Relaxed structures from a DFT study of the etch step (*Si)2(*SiF)SiF + MeOH(g) → (*Si)2(*SiF)Si(OCH3) + HF(g) (MeOH replacing F) on Si(100)-(2×1), with one F on each dimer atom

They can include metastable forms, forms that only their symmetry keeps from distorting, and reference structures, such as a clean host or a free molecule. Many lattices were held, and may come from another functional. Learned potentials proposed many of the starting structures, and made any amorphous part.

A slab (1 C, 8 F, 20 H, 1 O and 56 Si atoms), relaxed in r2SCAN+rVV10 with the first 32 atoms held:
86
Lattice="10.8715 0 0 0 10.8715 0 0 0 27.5" pbc="T T F"
H 0.806 0.806 6.004
H 6.24 0.804 6
H 1.912 1.912 6.004
H 7.35 1.914 6
H 3.523 3.523 6.004
H 8.957 3.522 6
H 4.63 4.63 6.004
H 10.068 4.632 6
H 0.804 6.24 6
H 6.241 6.241 6.004
H 1.914 7.35 6
H 7.348 7.348 6.004
H 3.522 8.957 6
H 8.959 8.959 6.004
H 4.632 10.068 6
H 10.066 10.066 6.004
Si 0 0 6.927
Si 5.436 0 6.927
Si 2.718 2.718 6.927
Si 8.154 2.718 6.927
Si 0 5.436 6.927
Si 5.436 5.436 6.927
Si 2.718 8.154 6.927
Si 8.154 8.154 6.927
Si 4.077 1.359 8.286
Si 9.513 1.359 8.286
Si 1.359 4.077 8.286
Si 6.795 4.077 8.286
Si 4.077 6.795 8.286
Si 9.513 6.795 8.286
Si 1.359 9.513 8.286
Si 6.795 9.513 8.286
Si 8.127 0.021 9.64
Si 5.454 2.698 9.642
Si 10.857 2.737 9.642
Si 8.177 5.415 9.64
Si 2.699 5.45 9.642
Si 0.021 8.131 9.64
Si 5.415 8.18 9.64
Si 2.738 10.854 9.641
Si 1.365 1.362 10.932
Si 4.074 4.071 10.932
Si 6.796 6.8 10.918
Si 9.507 9.511 10.916
Si 6.788 1.359 11.069
Si 9.518 4.076 11.065
Si 1.36 6.789 11.065
Si 4.077 9.52 11.069
Si 10.861 0.001 12.236
Si 5.435 5.445 12.237
Si 8.155 8.152 12.249
Si 2.73 2.706 12.275
Si 8.151 2.722 12.448
Si 2.714 8.157 12.447
Si 5.425 0.011 12.474
Si 0.009 5.427 12.465
Si 9.562 1.303 13.708
Si 1.426 4.01 13.738
Si 6.733 4.14 13.697
Si 4.133 6.746 13.708
Si 9.46 6.848 13.719
Si 6.85 9.457 13.717
Si 1.295 9.575 13.695
Si 4.021 1.416 13.779
Si 2.192 0.483 14.945
Si 0.49 2.199 14.926
Si 4.954 3.243 14.948
Si 3.238 4.946 14.924
Si 7.648 5.935 14.909
Si 5.94 7.65 14.913
Si 10.373 8.66 14.908
Si 8.658 10.368 14.913
F 0.014 2.631 16.405
F 5.53 2.899 16.407
F 2.806 5.414 16.407
F 8.032 5.542 16.419
F 5.551 8.035 16.424
F 10.767 8.276 16.418
F 2.538 10.776 16.403
F 8.272 10.758 16.423
O 2.796 2.639 16.913
H 2.159 3.321 17.161
H 4.049 1.333 17.859
C 3.32 2.091 18.135
H 2.521 1.626 18.718
H 3.816 2.87 18.719

A slab (1 C, 8 F, 20 H, 1 O and 56 Si atoms), relaxed in r2SCAN+rVV10 with the first 32 atoms held:
86
Lattice="10.8715 0 0 0 10.8715 0 0 0 27.5" pbc="T T F"
H 0.806 0.806 6.004
H 6.24 0.804 6
H 1.912 1.912 6.004
H 7.35 1.914 6
H 3.523 3.523 6.004
H 8.957 3.522 6
H 4.63 4.63 6.004
H 10.068 4.632 6
H 0.804 6.24 6
H 6.241 6.241 6.004
H 1.914 7.35 6
H 7.348 7.348 6.004
H 3.522 8.957 6
H 8.959 8.959 6.004
H 4.632 10.068 6
H 10.066 10.066 6.004
Si 0 0 6.927
Si 5.436 0 6.927
Si 2.718 2.718 6.927
Si 8.154 2.718 6.927
Si 0 5.436 6.927
Si 5.436 5.436 6.927
Si 2.718 8.154 6.927
Si 8.154 8.154 6.927
Si 4.077 1.359 8.286
Si 9.513 1.359 8.286
Si 1.359 4.077 8.286
Si 6.795 4.077 8.286
Si 4.077 6.795 8.286
Si 9.513 6.795 8.286
Si 1.359 9.513 8.286
Si 6.795 9.513 8.286
Si 8.136 0.018 9.643
Si 5.455 2.696 9.64
Si 10.854 2.735 9.644
Si 8.178 5.415 9.637
Si 2.698 5.456 9.641
Si 0.018 8.134 9.641
Si 5.414 8.176 9.642
Si 2.736 10.855 9.642
Si 1.359 1.358 10.936
Si 4.076 4.075 10.924
Si 6.801 6.796 10.917
Si 9.516 9.514 10.932
Si 6.792 1.356 11.065
Si 9.513 4.076 11.066
Si 1.36 6.798 11.066
Si 4.07 9.514 11.067
Si 5.444 5.435 12.235
Si 2.718 2.723 12.26
Si 8.15 8.156 12.252
Si 0.013 10.857 12.267
Si 5.43 0 12.459
Si 8.151 2.715 12.453
Si 0.001 5.438 12.455
Si 2.711 8.159 12.462
Si 9.562 1.296 13.712
Si 4.016 1.414 13.729
Si 1.411 4.026 13.731
Si 6.734 4.13 13.715
Si 4.146 6.744 13.69
Si 9.456 6.852 13.717
Si 6.842 9.454 13.724
Si 1.304 9.554 13.761
Si 2.212 0.504 14.938
Si 0.495 2.207 14.909
Si 4.921 3.23 14.921
Si 3.231 4.965 14.907
Si 7.65 5.935 14.91
Si 5.937 7.64 14.922
Si 10.351 8.652 14.942
Si 8.648 10.368 14.92
F 2.628 8.059 15.983
H 2.697 7.162 16.318
F 0.099 2.594 16.424
F 5.296 2.87 16.445
F 8.042 5.541 16.419
O 2.911 5.578 16.429
F 5.579 7.995 16.445
F 8.257 10.768 16.426
F 2.598 0.197 16.464
F 10.65 8.248 16.466
H 1.366 4.511 17.344
C 2.406 4.788 17.526
H 3.015 3.889 17.65
H 2.476 5.401 18.423

A slab (1 C, 8 F, 20 H, 1 O and 56 Si atoms), relaxed in r2SCAN+rVV10 with the first 32 atoms held:
86
Lattice="10.8715 0 0 0 10.8715 0 0 0 27.5" pbc="T T F"
H 0.806 0.806 6.004
H 6.24 0.804 6
H 1.912 1.912 6.004
H 7.35 1.914 6
H 3.523 3.523 6.004
H 8.957 3.522 6
H 4.63 4.63 6.004
H 10.068 4.632 6
H 0.804 6.24 6
H 6.241 6.241 6.004
H 1.914 7.35 6
H 7.348 7.348 6.004
H 3.522 8.957 6
H 8.959 8.959 6.004
H 4.632 10.068 6
H 10.066 10.066 6.004
Si 0 0 6.927
Si 5.436 0 6.927
Si 2.718 2.718 6.927
Si 8.154 2.718 6.927
Si 0 5.436 6.927
Si 5.436 5.436 6.927
Si 2.718 8.154 6.927
Si 8.154 8.154 6.927
Si 4.077 1.359 8.286
Si 9.513 1.359 8.286
Si 1.359 4.077 8.286
Si 6.795 4.077 8.286
Si 4.077 6.795 8.286
Si 9.513 6.795 8.286
Si 1.359 9.513 8.286
Si 6.795 9.513 8.286
Si 8.128 0.021 9.64
Si 5.454 2.698 9.641
Si 10.856 2.738 9.642
Si 8.177 5.416 9.64
Si 2.698 5.451 9.642
Si 0.02 8.131 9.641
Si 5.415 8.179 9.64
Si 2.738 10.854 9.641
Si 1.366 1.363 10.931
Si 4.074 4.071 10.932
Si 6.797 6.8 10.918
Si 9.509 9.511 10.918
Si 6.788 1.359 11.069
Si 9.518 4.077 11.066
Si 1.36 6.79 11.067
Si 4.078 9.519 11.069
Si 10.865 0.001 12.237
Si 5.436 5.444 12.237
Si 8.157 8.152 12.25
Si 2.73 2.706 12.274
Si 8.151 2.721 12.447
Si 2.716 8.156 12.449
Si 5.425 0.011 12.474
Si 0.009 5.427 12.466
Si 9.563 1.302 13.707
Si 1.427 4.009 13.739
Si 6.733 4.139 13.697
Si 4.135 6.744 13.709
Si 9.461 6.848 13.722
Si 6.851 9.457 13.717
Si 1.298 9.576 13.698
Si 4.019 1.417 13.777
Si 2.194 0.484 14.95
Si 0.489 2.199 14.927
Si 4.953 3.241 14.946
Si 3.238 4.945 14.927
Si 7.649 5.933 14.909
Si 5.942 7.649 14.913
Si 10.375 8.661 14.91
Si 8.659 10.367 14.912
F 0.009 2.634 16.404
F 5.528 2.883 16.403
F 2.802 5.423 16.405
F 8.028 5.538 16.42
F 5.555 8.034 16.424
F 10.772 8.281 16.421
F 2.548 10.783 16.408
F 8.274 10.758 16.423
O 2.779 2.646 16.938
H 2.13 3.316 17.182
H 4.04 1.352 17.89
C 3.336 2.134 18.161
H 3.868 2.924 18.698
H 2.549 1.707 18.788

A slab (1 C, 8 F, 20 H, 1 O and 56 Si atoms), relaxed in r2SCAN+rVV10 with the first 32 atoms held:
86
Lattice="10.8715 0 0 0 10.8715 0 0 0 27.5" pbc="T T F"
H 0.806 0.806 6.004
H 6.24 0.804 6
H 1.912 1.912 6.004
H 7.35 1.914 6
H 3.523 3.523 6.004
H 8.957 3.522 6
H 4.63 4.63 6.004
H 10.068 4.632 6
H 0.804 6.24 6
H 6.241 6.241 6.004
H 1.914 7.35 6
H 7.348 7.348 6.004
H 3.522 8.957 6
H 8.959 8.959 6.004
H 4.632 10.068 6
H 10.066 10.066 6.004
Si 0 0 6.927
Si 5.436 0 6.927
Si 2.718 2.718 6.927
Si 8.154 2.718 6.927
Si 0 5.436 6.927
Si 5.436 5.436 6.927
Si 2.718 8.154 6.927
Si 8.154 8.154 6.927
Si 4.077 1.359 8.286
Si 9.513 1.359 8.286
Si 1.359 4.077 8.286
Si 6.795 4.077 8.286
Si 4.077 6.795 8.286
Si 9.513 6.795 8.286
Si 1.359 9.513 8.286
Si 6.795 9.513 8.286
Si 8.133 0.023 9.64
Si 5.455 2.703 9.642
Si 10.849 2.739 9.64
Si 8.169 5.417 9.642
Si 2.7 5.456 9.641
Si 0.025 8.132 9.64
Si 5.416 8.171 9.642
Si 2.739 10.846 9.64
Si 1.358 1.355 10.917
Si 4.079 4.082 10.932
Si 6.789 6.792 10.933
Si 9.516 9.513 10.918
Si 6.794 1.364 11.065
Si 9.507 4.078 11.066
Si 1.366 6.795 11.069
Si 4.076 9.504 11.069
Si -0.001 0 12.246
Si 2.717 2.71 12.237
Si 8.161 8.153 12.24
Si 5.424 5.446 12.274
Si 0.003 5.433 12.447
Si 5.439 10.868 12.446
Si 8.145 2.727 12.464
Si 2.729 8.142 12.475
Si 9.567 1.305 13.717
Si 4.019 1.407 13.706
Si 1.421 4.015 13.699
Si 6.727 4.142 13.739
Si 9.464 6.851 13.709
Si 6.855 9.451 13.7
Si 1.302 9.567 13.716
Si 4.136 6.736 13.777
Si 2.213 0.504 14.911
Si 0.505 2.218 14.907
Si 4.916 3.203 14.927
Si 3.204 4.91 14.948
Si 7.665 5.953 14.924
Si 5.959 7.669 14.949
Si 10.366 8.659 14.913
Si 8.652 10.368 14.908
F 2.602 0.12 16.422
F 0.12 2.61 16.418
F 5.346 2.714 16.403
F 2.637 5.259 16.409
F 8.138 5.518 16.405
F 5.609 8.237 16.41
F 10.746 8.273 16.426
F 8.262 10.753 16.418
O 5.382 5.491 16.915
H 6.067 4.853 17.145
H 4.099 6.742 17.896
C 4.865 6.013 18.151
H 4.415 5.212 18.744
H 5.658 6.508 18.718

A slab (1 C, 8 F, 20 H, 1 O and 56 Si atoms), relaxed in r2SCAN+rVV10 with the first 32 atoms held:
86
Lattice="10.8715 0 0 0 10.8715 0 0 0 27.5" pbc="T T F"
H 0.806 0.806 6.004
H 6.24 0.804 6
H 1.912 1.912 6.004
H 7.35 1.914 6
H 3.523 3.523 6.004
H 8.957 3.522 6
H 4.63 4.63 6.004
H 10.068 4.632 6
H 0.804 6.24 6
H 6.241 6.241 6.004
H 1.914 7.35 6
H 7.348 7.348 6.004
H 3.522 8.957 6
H 8.959 8.959 6.004
H 4.632 10.068 6
H 10.066 10.066 6.004
Si 0 0 6.927
Si 5.436 0 6.927
Si 2.718 2.718 6.927
Si 8.154 2.718 6.927
Si 0 5.436 6.927
Si 5.436 5.436 6.927
Si 2.718 8.154 6.927
Si 8.154 8.154 6.927
Si 4.077 1.359 8.286
Si 9.513 1.359 8.286
Si 1.359 4.077 8.286
Si 6.795 4.077 8.286
Si 4.077 6.795 8.286
Si 9.513 6.795 8.286
Si 1.359 9.513 8.286
Si 6.795 9.513 8.286
Si 8.136 0.018 9.639
Si 5.453 2.7 9.639
Si 10.854 2.739 9.638
Si 8.174 5.419 9.638
Si 2.697 5.459 9.644
Si 0.023 8.133 9.644
Si 5.411 8.172 9.641
Si 2.737 10.847 9.641
Si 1.36 1.357 10.922
Si 4.079 4.082 10.928
Si 6.793 6.795 10.922
Si 9.517 9.514 10.928
Si 6.792 1.357 11.056
Si 9.527 4.092 11.059
Si 1.366 6.802 11.077
Si 4.054 9.49 11.07
Si 2.717 2.718 12.245
Si 8.154 8.153 12.245
Si 0.007 0 12.256
Si 5.436 5.442 12.257
Si 8.164 2.728 12.424
Si 5.42 10.856 12.425
Si 0.012 5.448 12.468
Si 2.707 8.143 12.507
Si 9.563 1.323 13.694
Si 4.02 1.394 13.692
Si 1.431 4.027 13.726
Si 6.759 4.127 13.695
Si 9.463 6.867 13.726
Si 6.829 9.456 13.692
Si 4.135 6.711 13.764
Si 1.275 9.571 13.763
Si 2.206 0.526 14.916
Si 0.492 2.229 14.908
Si 4.976 3.172 14.877
Si 3.267 4.861 14.945
Si 7.665 5.929 14.908
Si 5.962 7.642 14.917
Si 10.297 8.703 14.945
Si 8.608 10.412 14.876
O 1.608 7.046 15.764
H 3.043 8.487 15.986
H 1.063 6.496 16.34
F 2.608 0.179 16.437
F 0.099 2.627 16.415
F 5.383 2.764 16.376
F 8.064 5.537 16.415
F 5.617 8.042 16.438
F 8.201 10.819 16.374
F 3.017 4.952 16.537
F 10.389 8.456 16.538
C 2.423 7.859 16.629
H 3.075 7.239 17.247
H 1.804 8.504 17.256

A slab (1 C, 8 F, 20 H, 1 O and 56 Si atoms), relaxed in r2SCAN+rVV10 with the first 32 atoms held:
86
Lattice="10.8715 0 0 0 10.8715 0 0 0 27.5" pbc="T T F"
H 0.806 0.806 6.004
H 6.24 0.804 6
H 1.912 1.912 6.004
H 7.35 1.914 6
H 3.523 3.523 6.004
H 8.957 3.522 6
H 4.63 4.63 6.004
H 10.068 4.632 6
H 0.804 6.24 6
H 6.241 6.241 6.004
H 1.914 7.35 6
H 7.348 7.348 6.004
H 3.522 8.957 6
H 8.959 8.959 6.004
H 4.632 10.068 6
H 10.066 10.066 6.004
Si 0 0 6.927
Si 5.436 0 6.927
Si 2.718 2.718 6.927
Si 8.154 2.718 6.927
Si 0 5.436 6.927
Si 5.436 5.436 6.927
Si 2.718 8.154 6.927
Si 8.154 8.154 6.927
Si 4.077 1.359 8.286
Si 9.513 1.359 8.286
Si 1.359 4.077 8.286
Si 6.795 4.077 8.286
Si 4.077 6.795 8.286
Si 9.513 6.795 8.286
Si 1.359 9.513 8.286
Si 6.795 9.513 8.286
Si 8.132 0.026 9.64
Si 5.455 2.7 9.641
Si 10.846 2.74 9.64
Si 8.171 5.416 9.641
Si 2.703 5.455 9.642
Si 0.023 8.133 9.64
Si 5.416 8.17 9.642
Si 2.738 10.849 9.64
Si 1.355 1.359 10.918
Si 4.082 4.078 10.932
Si 6.792 6.79 10.932
Si 9.513 9.516 10.917
Si 6.795 1.367 11.069
Si 9.506 4.077 11.069
Si 1.365 6.794 11.065
Si 4.077 9.508 11.066
Si 0 -0.001 12.247
Si 2.71 2.718 12.24
Si 8.154 8.161 12.237
Si 5.446 5.425 12.273
Si 5.433 0.004 12.447
Si 10.87 5.439 12.448
Si 8.143 2.729 12.474
Si 2.727 8.145 12.465
Si 9.569 1.304 13.717
Si 4.016 1.421 13.702
Si 1.41 4.021 13.71
Si 4.144 6.728 13.739
Si 9.451 6.855 13.699
Si 6.852 9.464 13.707
Si 1.304 9.566 13.716
Si 6.736 4.136 13.775
Si 2.218 0.504 14.907
Si 0.505 2.214 14.913
Si 3.208 4.918 14.93
Si 7.669 5.958 14.949
Si 5.957 7.665 14.925
Si 10.366 8.653 14.908
Si 8.659 10.368 14.912
Si 4.914 3.204 14.95
F 2.608 0.114 16.416
F 0.122 2.601 16.425
F 5.27 2.64 16.411
F 2.726 5.351 16.407
F 8.239 5.604 16.408
F 5.524 8.143 16.404
F 10.748 8.259 16.418
F 8.268 10.75 16.423
O 5.499 5.385 16.937
H 4.858 6.067 17.169
H 6.746 4.097 17.916
C 6.028 4.871 18.172
H 6.535 5.663 18.729
H 5.229 4.434 18.776

A slab (1 C, 7 F, 19 H, 1 O and 56 Si atoms), relaxed in r2SCAN+rVV10 with the first 32 atoms held:
84
Lattice="10.8715 0 0 0 10.8715 0 0 0 27.5" pbc="T T F"
H 0.806 0.806 6.004
H 6.24 0.804 6
H 1.912 1.912 6.004
H 7.35 1.914 6
H 3.523 3.523 6.004
H 8.957 3.522 6
H 4.63 4.63 6.004
H 10.068 4.632 6
H 0.804 6.24 6
H 6.241 6.241 6.004
H 1.914 7.35 6
H 7.348 7.348 6.004
H 3.522 8.957 6
H 8.959 8.959 6.004
H 4.632 10.068 6
H 10.066 10.066 6.004
Si 0 0 6.927
Si 5.436 0 6.927
Si 2.718 2.718 6.927
Si 8.154 2.718 6.927
Si 0 5.436 6.927
Si 5.436 5.436 6.927
Si 2.718 8.154 6.927
Si 8.154 8.154 6.927
Si 4.077 1.359 8.286
Si 9.513 1.359 8.286
Si 1.359 4.077 8.286
Si 6.795 4.077 8.286
Si 4.077 6.795 8.286
Si 9.513 6.795 8.286
Si 1.359 9.513 8.286
Si 6.795 9.513 8.286
Si 8.133 0.02 9.641
Si 5.455 2.698 9.641
Si 10.853 2.737 9.641
Si 8.175 5.416 9.64
Si 2.698 5.455 9.642
Si 0.019 8.134 9.641
Si 5.417 8.172 9.64
Si 2.738 10.85 9.64
Si 1.361 1.358 10.925
Si 4.076 4.076 10.927
Si 6.796 6.793 10.925
Si 9.511 9.512 10.927
Si 6.795 1.36 11.065
Si 9.516 4.079 11.065
Si 1.358 6.795 11.067
Si 4.074 9.509 11.064
Si 0 0 12.25
Si 2.715 2.719 12.252
Si 5.436 5.437 12.25
Si 8.152 8.153 12.254
Si 8.157 2.721 12.452
Si 0.005 5.434 12.461
Si 2.719 8.149 12.459
Si 5.433 10.868 12.45
Si 9.571 1.309 13.718
Si 4.021 1.411 13.714
Si 1.429 4.028 13.728
Si 6.743 4.133 13.716
Si 4.125 6.723 13.724
Si 9.458 6.851 13.724
Si 6.843 9.455 13.72
Si 1.301 9.567 13.722
Si 2.214 0.504 14.919
Si 0.506 2.223 14.919
Si 4.951 3.202 14.92
Si 7.648 5.941 14.922
Si 5.928 7.647 14.918
Si 10.352 8.674 14.918
Si 8.645 10.381 14.913
Si 3.25 4.904 14.961
F 2.602 0.101 16.424
F 0.115 2.618 16.426
F 5.364 2.785 16.412
F 8.046 5.554 16.429
F 5.528 8.034 16.425
F 10.708 8.321 16.448
F 8.267 10.763 16.426
O 2.94 5.221 16.537
H 0.982 5.944 16.547
H 2.263 7.195 16.567
C 1.978 6.2 16.93
H 1.943 6.218 18.019

A slab (1 C, 7 F, 19 H, 1 O and 56 Si atoms), relaxed in r2SCAN+rVV10 with the first 32 atoms held:
84
Lattice="10.8715 0 0 0 10.8715 0 0 0 27.5" pbc="T T F"
H 0.806 0.806 6.004
H 6.24 0.804 6
H 1.912 1.912 6.004
H 7.35 1.914 6
H 3.523 3.523 6.004
H 8.957 3.522 6
H 4.63 4.63 6.004
H 10.068 4.632 6
H 0.804 6.24 6
H 6.241 6.241 6.004
H 1.914 7.35 6
H 7.348 7.348 6.004
H 3.522 8.957 6
H 8.959 8.959 6.004
H 4.632 10.068 6
H 10.066 10.066 6.004
Si 0 0 6.927
Si 5.436 0 6.927
Si 2.718 2.718 6.927
Si 8.154 2.718 6.927
Si 0 5.436 6.927
Si 5.436 5.436 6.927
Si 2.718 8.154 6.927
Si 8.154 8.154 6.927
Si 4.077 1.359 8.286
Si 9.513 1.359 8.286
Si 1.359 4.077 8.286
Si 6.795 4.077 8.286
Si 4.077 6.795 8.286
Si 9.513 6.795 8.286
Si 1.359 9.513 8.286
Si 6.795 9.513 8.286
Si 8.133 0.02 9.641
Si 5.454 2.698 9.641
Si 10.853 2.737 9.641
Si 8.175 5.416 9.64
Si 2.698 5.455 9.642
Si 0.019 8.134 9.642
Si 5.417 8.173 9.64
Si 2.738 10.852 9.641
Si 1.362 1.361 10.927
Si 4.076 4.076 10.928
Si 6.796 6.794 10.925
Si 9.511 9.512 10.927
Si 6.794 1.359 11.065
Si 9.517 4.08 11.065
Si 1.358 6.795 11.067
Si 4.075 9.51 11.064
Si 5.436 5.438 12.248
Si 0 0.001 12.25
Si 2.715 2.722 12.257
Si 8.152 8.153 12.255
Si 8.157 2.721 12.45
Si 0.005 5.434 12.463
Si 2.719 8.15 12.459
Si 5.432 10.869 12.452
Si 9.57 1.309 13.717
Si 4.021 1.412 13.717
Si 1.429 4.032 13.736
Si 6.743 4.133 13.713
Si 4.127 6.726 13.722
Si 9.458 6.851 13.725
Si 6.843 9.455 13.721
Si 1.302 9.568 13.722
Si 2.212 0.507 14.92
Si 0.503 2.224 14.92
Si 4.952 3.205 14.92
Si 7.648 5.938 14.921
Si 5.929 7.645 14.918
Si 10.353 8.673 14.917
Si 8.646 10.381 14.913
Si 3.255 4.91 14.964
F 2.598 0.107 16.427
F 0.109 2.617 16.428
F 5.367 2.795 16.414
F 8.045 5.548 16.427
F 5.529 8.032 16.425
F 10.709 8.317 16.447
F 8.267 10.764 16.425
O 2.971 5.228 16.544
H 2.293 7.204 16.562
H 1.018 5.951 16.665
C 2.036 6.219 16.973
H 2.076 6.265 18.061

A slab (1 C, 7 F, 19 H, 1 O and 56 Si atoms), relaxed in r2SCAN+rVV10 with the first 32 atoms held:
84
Lattice="10.8715 0 0 0 10.8715 0 0 0 27.5" pbc="T T F"
H 0.806 0.806 6.004
H 6.24 0.804 6
H 1.912 1.912 6.004
H 7.35 1.914 6
H 3.523 3.523 6.004
H 8.957 3.522 6
H 4.63 4.63 6.004
H 10.068 4.632 6
H 0.804 6.24 6
H 6.241 6.241 6.004
H 1.914 7.35 6
H 7.348 7.348 6.004
H 3.522 8.957 6
H 8.959 8.959 6.004
H 4.632 10.068 6
H 10.066 10.066 6.004
Si 0 0 6.927
Si 5.436 0 6.927
Si 2.718 2.718 6.927
Si 8.154 2.718 6.927
Si 0 5.436 6.927
Si 5.436 5.436 6.927
Si 2.718 8.154 6.927
Si 8.154 8.154 6.927
Si 4.077 1.359 8.286
Si 9.513 1.359 8.286
Si 1.359 4.077 8.286
Si 6.795 4.077 8.286
Si 4.077 6.795 8.286
Si 9.513 6.795 8.286
Si 1.359 9.513 8.286
Si 6.795 9.513 8.286
Si 8.133 0.02 9.641
Si 5.454 2.698 9.641
Si 10.852 2.737 9.643
Si 8.176 5.415 9.639
Si 2.698 5.455 9.642
Si 0.021 8.131 9.64
Si 5.416 8.174 9.641
Si 2.737 10.854 9.641
Si 1.362 1.363 10.931
Si 4.075 4.076 10.929
Si 6.798 6.794 10.921
Si 9.513 9.511 10.923
Si 6.793 1.359 11.065
Si 9.512 4.076 11.067
Si 1.357 6.792 11.067
Si 4.077 9.514 11.064
Si 5.443 5.434 12.246
Si 8.153 8.154 12.25
Si 0.002 10.867 12.247
Si 2.715 2.723 12.263
Si 5.435 0.001 12.458
Si 8.149 2.719 12.457
Si 0.001 5.429 12.461
Si 2.72 8.153 12.452
Si 9.564 1.297 13.711
Si 4.024 1.418 13.727
Si 1.42 4.03 13.74
Si 6.731 4.129 13.728
Si 4.139 6.738 13.704
Si 9.454 6.848 13.716
Si 6.849 9.456 13.721
Si 1.304 9.563 13.721
Si 2.213 0.502 14.917
Si 0.497 2.206 14.908
Si 4.909 3.237 14.932
Si 7.647 5.939 14.92
Si 5.934 7.65 14.921
Si 10.367 8.651 14.919
Si 8.658 10.365 14.92
Si 3.217 4.982 14.953
F 2.592 0.13 16.433
F 0.092 2.562 16.426
F 5.294 2.852 16.446
F 8.048 5.553 16.427
F 5.548 8.045 16.428
F 10.755 8.253 16.426
F 8.275 10.757 16.429
O 2.894 5.547 16.453
H 1.167 4.698 17.249
C 2.227 4.819 17.488
H 2.681 3.833 17.634
H 2.326 5.398 18.406

A slab (1 C, 7 F, 19 H, 1 O and 56 Si atoms), relaxed in r2SCAN+rVV10 with the first 32 atoms held:
84
Lattice="10.8715 0 0 0 10.8715 0 0 0 27.5" pbc="T T F"
H 0.806 0.806 6.004
H 6.24 0.804 6
H 1.912 1.912 6.004
H 7.35 1.914 6
H 3.523 3.523 6.004
H 8.958 3.522 6
H 4.63 4.63 6.004
H 10.068 4.632 6
H 0.804 6.24 6
H 6.241 6.241 6.004
H 7.348 7.348 6.004
H 1.914 7.35 6
H 3.522 8.958 6
H 8.959 8.959 6.004
H 4.632 10.068 6
H 10.066 10.066 6.004
Si 0 0 6.927
Si 5.436 0 6.927
Si 2.718 2.718 6.927
Si 8.154 2.718 6.927
Si 0 5.436 6.927
Si 5.436 5.436 6.927
Si 2.718 8.154 6.927
Si 8.154 8.154 6.927
Si 4.077 1.359 8.286
Si 9.513 1.359 8.286
Si 1.359 4.077 8.286
Si 6.795 4.077 8.286
Si 4.077 6.795 8.286
Si 9.513 6.795 8.286
Si 1.359 9.513 8.286
Si 6.795 9.513 8.286
Si 8.134 0.02 9.641
Si 5.455 2.698 9.641
Si 10.853 2.738 9.641
Si 8.176 5.416 9.64
Si 2.698 5.455 9.642
Si 0.02 8.134 9.642
Si 5.417 8.173 9.64
Si 2.738 10.851 9.64
Si 1.361 1.359 10.926
Si 4.076 4.076 10.928
Si 6.796 6.793 10.925
Si 9.512 9.512 10.928
Si 6.795 1.359 11.066
Si 9.516 4.08 11.065
Si 1.358 6.795 11.067
Si 4.074 9.509 11.064
Si 5.436 5.437 12.25
Si 0.001 0 12.25
Si 2.715 2.718 12.254
Si 8.153 8.153 12.254
Si 8.157 2.721 12.451
Si 0.005 5.434 12.461
Si 2.719 8.149 12.459
Si 5.433 10.868 12.45
Si 9.571 1.31 13.718
Si 4.021 1.41 13.716
Si 1.428 4.028 13.729
Si 6.743 4.133 13.716
Si 4.126 6.725 13.723
Si 9.458 6.85 13.725
Si 6.843 9.455 13.719
Si 1.302 9.567 13.722
Si 2.213 0.503 14.921
Si 0.506 2.222 14.92
Si 4.953 3.201 14.921
Si 7.647 5.94 14.923
Si 5.928 7.647 14.919
Si 10.351 8.674 14.917
Si 8.645 10.382 14.911
Si 3.253 4.904 14.958
F 2.599 0.103 16.428
F 0.113 2.616 16.427
F 5.366 2.788 16.414
F 8.046 5.55 16.429
F 5.529 8.039 16.424
F 10.706 8.321 16.447
F 8.264 10.765 16.423
O 2.946 5.225 16.533
H 2.258 7.196 16.531
H 0.986 5.937 16.561
C 1.986 6.208 16.921
H 1.97 6.249 18.009

A slab (1 C, 7 F, 19 H, 1 O and 56 Si atoms), relaxed in r2SCAN+rVV10 with the first 32 atoms held:
84
Lattice="10.8715 0 0 0 10.8715 0 0 0 27.5" pbc="T T F"
H 0.806 0.806 6.004
H 6.24 0.804 6
H 1.912 1.912 6.004
H 7.35 1.914 6
H 3.523 3.523 6.004
H 8.957 3.522 6
H 4.63 4.63 6.004
H 10.068 4.632 6
H 0.804 6.24 6
H 6.241 6.241 6.004
H 1.914 7.35 6
H 7.348 7.348 6.004
H 3.522 8.957 6
H 8.959 8.959 6.004
H 4.632 10.068 6
H 10.066 10.066 6.004
Si 0 0 6.927
Si 5.436 0 6.927
Si 2.718 2.718 6.927
Si 8.154 2.718 6.927
Si 0 5.436 6.927
Si 5.436 5.436 6.927
Si 2.718 8.154 6.927
Si 8.154 8.154 6.927
Si 4.077 1.359 8.286
Si 9.513 1.359 8.286
Si 1.359 4.077 8.286
Si 6.795 4.077 8.286
Si 4.077 6.795 8.286
Si 9.513 6.795 8.286
Si 1.359 9.513 8.286
Si 6.795 9.513 8.286
Si 8.134 0.02 9.641
Si 5.454 2.698 9.642
Si 10.853 2.737 9.642
Si 8.176 5.415 9.64
Si 2.699 5.455 9.642
Si 0.021 8.131 9.641
Si 5.417 8.173 9.641
Si 2.738 10.853 9.642
Si 1.363 1.363 10.931
Si 4.075 4.076 10.93
Si 6.798 6.794 10.923
Si 9.513 9.511 10.924
Si 6.793 1.358 11.065
Si 9.514 4.076 11.067
Si 1.359 6.792 11.068
Si 4.077 9.513 11.065
Si 5.441 5.436 12.248
Si 0.003 10.868 12.248
Si 2.716 2.723 12.264
Si 8.154 8.153 12.251
Si 5.436 -0.001 12.457
Si 8.151 2.718 12.455
Si 0.003 5.429 12.462
Si 2.72 8.151 12.455
Si 9.566 1.297 13.713
Si 4.025 1.415 13.726
Si 1.422 4.029 13.742
Si 6.734 4.128 13.724
Si 4.139 6.736 13.712
Si 9.456 6.847 13.717
Si 6.851 9.454 13.722
Si 1.305 9.564 13.721
Si 2.214 0.503 14.918
Si 0.498 2.208 14.91
Si 4.916 3.232 14.926
Si 7.65 5.936 14.919
Si 5.937 7.648 14.923
Si 10.369 8.651 14.921
Si 8.659 10.365 14.92
Si 3.223 4.971 14.958
F 2.594 0.13 16.434
F 0.097 2.568 16.428
F 5.308 2.847 16.439
F 8.052 5.548 16.426
F 5.559 8.042 16.431
F 10.757 8.257 16.429
F 8.273 10.758 16.428
O 2.911 5.515 16.469
H 1.259 4.631 17.377
C 2.337 4.73 17.522
H 2.792 3.734 17.568
H 2.533 5.254 18.457
